Relaxed structures from a DFT study of one impact of a neutral 35 eV Ar atom on Si(100)-(2×1), with one F on each dimer atom; incident along the normal, on a line that passes 1.31 Å from Si 2.5 Å below the top and 0.63 Å from Si 3.9 Å below the top

They can include metastable forms, forms that only their symmetry keeps from distorting, and reference structures, such as a clean host or a free molecule. Many lattices were held, and may come from another functional. Learned potentials proposed many of the starting structures, and made any amorphous part.

A slab after an impact (1 Ar, 16 F, 32 H and 144 Si atoms), relaxed in r2SCAN with the first 64 atoms held:
193
Lattice="10.8715 10.8715 0 -10.8715 10.8715 0 0 0 27.2" pbc="T T F"
H 0.805 0.805 2.004
H 1.912 1.912 2.004
H -1.914 3.522 2
H 3.523 3.523 2.004
H -0.804 4.632 2
H 4.63 4.63 2.004
H -4.63 6.241 2.004
H 0.804 6.24 2
H 6.241 6.241 2.004
H -3.523 7.348 2.004
H 1.914 7.35 2
H 7.348 7.348 2.004
H -7.35 8.957 2
H -1.912 8.959 2.004
H 3.522 8.957 2
H 8.959 8.959 2.004
H -6.24 10.068 2
H -0.806 10.066 2.004
H 4.632 10.068 2
H 10.066 10.066 2.004
H -4.632 11.675 2
H 0.805 11.677 2.004
H 6.24 11.675 2
H -3.522 12.786 2
H 1.912 12.784 2.004
H 7.35 12.786 2
H -1.914 14.393 2
H 3.523 14.395 2.004
H -0.804 15.503 2
H 4.63 15.502 2.004
H 0.804 17.111 2
H 1.914 18.221 2
Si 0 0 2.927
Si -2.718 2.718 2.927
Si 2.718 2.718 2.927
Si -5.436 5.436 2.927
Si 0 5.436 2.927
Si 5.436 5.436 2.927
Si -8.154 8.154 2.927
Si -2.718 8.154 2.927
Si 2.718 8.154 2.927
Si 8.154 8.154 2.927
Si -5.436 10.872 2.927
Si 0 10.872 2.927
Si 5.436 10.872 2.927
Si -2.718 13.589 2.927
Si 2.718 13.589 2.927
Si 0 16.307 2.927
Si -1.359 1.359 4.286
Si -4.077 4.077 4.286
Si 1.359 4.077 4.286
Si -6.795 6.795 4.286
Si -1.359 6.795 4.286
Si 4.077 6.795 4.286
Si -9.513 9.513 4.286
Si -4.077 9.513 4.286
Si 1.359 9.513 4.286
Si 6.795 9.513 4.286
Si -6.795 12.231 4.286
Si -1.359 12.231 4.286
Si 4.077 12.231 4.286
Si -4.077 14.948 4.286
Si 1.359 14.948 4.286
Si -1.359 17.666 4.286
Si -2.717 5.44 5.633
Si 0.001 8.156 5.642
Si 5.425 8.155 5.646
Si -8.153 10.877 5.636
Si 2.721 10.879 5.644
Si 8.098 10.933 5.581
Si -0.002 13.581 5.646
Si 5.438 13.59 5.648
Si -2.721 16.307 5.628
Si 2.776 16.255 5.581
Si 0.001 19.027 5.622
Si 0.005 2.715 5.656
Si 2.729 5.417 5.678
Si -5.442 8.162 5.656
Si -2.74 10.886 5.679
Si -5.44 13.588 5.655
Si 9.469 9.603 6.868
Si 1.445 17.624 6.873
Si -1.356 4.099 6.996
Si -4.058 6.803 6.997
Si 1.366 6.813 7.011
Si -6.8 9.548 7.013
Si -1.345 9.523 7.008
Si 4.085 9.534 7.012
Si -9.483 12.23 7.015
Si 1.373 12.241 7.015
Si 6.796 12.257 7.027
Si -1.41 14.918 6.983
Si 4.103 14.95 7.02
Si -4.112 17.618 6.982
Si -4.133 12.236 7.066
Si -6.795 14.896 7.061
Si 8.075 8.248 8.188
Si 0.092 16.225 8.196
Si 10.835 10.875 8.287
Si 2.721 18.992 8.286
Si -2.704 2.758 8.37
Si -5.396 5.445 8.366
Si 0.001 5.453 8.363
Si -2.705 8.164 8.362
Si 2.721 8.192 8.372
Si 0.025 10.88 8.375
Si 5.447 10.885 8.39
Si -2.772 13.617 8.415
Si 2.733 13.605 8.384
Si -5.422 16.259 8.409
Si -5.529 10.9 8.465
Si -8.135 13.51 8.466
Si -0.751 18.272 8.755
Si 0.844 19.87 9.379
Si -1.307 1.394 9.673
Si 1.371 4.087 9.698
Si -6.758 6.846 9.663
Si -1.338 6.824 9.743
Si 4.089 6.808 9.675
Si -4.073 9.542 9.69
Si 6.843 9.518 9.721
Si -1.355 12.256 9.684
Si 1.373 14.998 9.723
Si -4.051 4.103 9.778
Si 1.398 9.561 9.783
Si 4.102 12.263 9.772
Si -4.131 14.908 9.863
Si -6.955 12.086 10.011
Si 2.715 5.476 11.022
Si 5.489 8.11 11.028
Si -5.429 8.205 11.042
Si -2.715 10.905 11.027
Si 8.236 10.913 11.008
Si -0.028 13.643 11.035
Si 2.755 16.406 11.008
Si 0.053 2.719 11.062
Si -2.68 5.475 11.133
Si 0.016 8.191 11.113
Si 2.76 10.932 11.179
Si 5.458 13.615 11.156
Ar -1.388 17.686 11.179
Si -5.454 13.591 11.376
Si -8.252 10.788 11.677
Si 0.874 19.91 11.695
Si -3.476 15.565 12.025
Si -1.291 4.092 12.428
Si 1.39 6.837 12.432
Si -4.061 6.868 12.426
Si 4.192 9.509 12.416
Si -1.35 9.574 12.408
Si 6.884 12.229 12.436
Si 4.074 15.051 12.427
Si 1.342 12.343 12.465
Si 4.015 4.252 12.554
Si 9.621 9.79 12.561
Si -3.938 12.197 12.587
Si -1.31 14.852 12.624
Si 1.624 17.787 12.564
Si 1.303 1.571 12.738
Si 6.662 6.839 12.66
Si -6.589 9.456 12.696
Si 7.772 8.704 13.647
Si 6.021 10.396 13.628
Si 2.254 14.194 13.634
Si 0.551 15.939 13.648
Si -2.306 2.412 13.704
Si 0.43 5.102 13.679
Si -5.749 5.863 13.695
Si 3.119 7.839 13.661
Si -3.059 8.598 13.67
Si -0.39 11.298 13.672
Si 2.194 3.454 13.806
Si 4.754 6.113 13.82
Si -4.731 10.338 13.798
Si -2.065 12.984 13.805
Si -0.589 0.751 13.87
Si -7.403 7.583 13.854
F -2.842 2.923 15.13
F -5.245 5.347 15.132
F -0.114 5.563 15.122
F -2.557 8.075 15.109
F 2.694 8.403 15.108
F 5.658 10.775 15.149
F 8.152 8.402 15.179
F 0.032 10.848 15.156
F 2.677 13.87 15.153
F 0.246 16.317 15.181
F 2.618 3.161 15.331
F -5.097 10.677 15.33
F -2.416 13.28 15.347
F -0.271 0.287 15.375
F 4.931 5.697 15.363
F -7.816 7.937 15.366
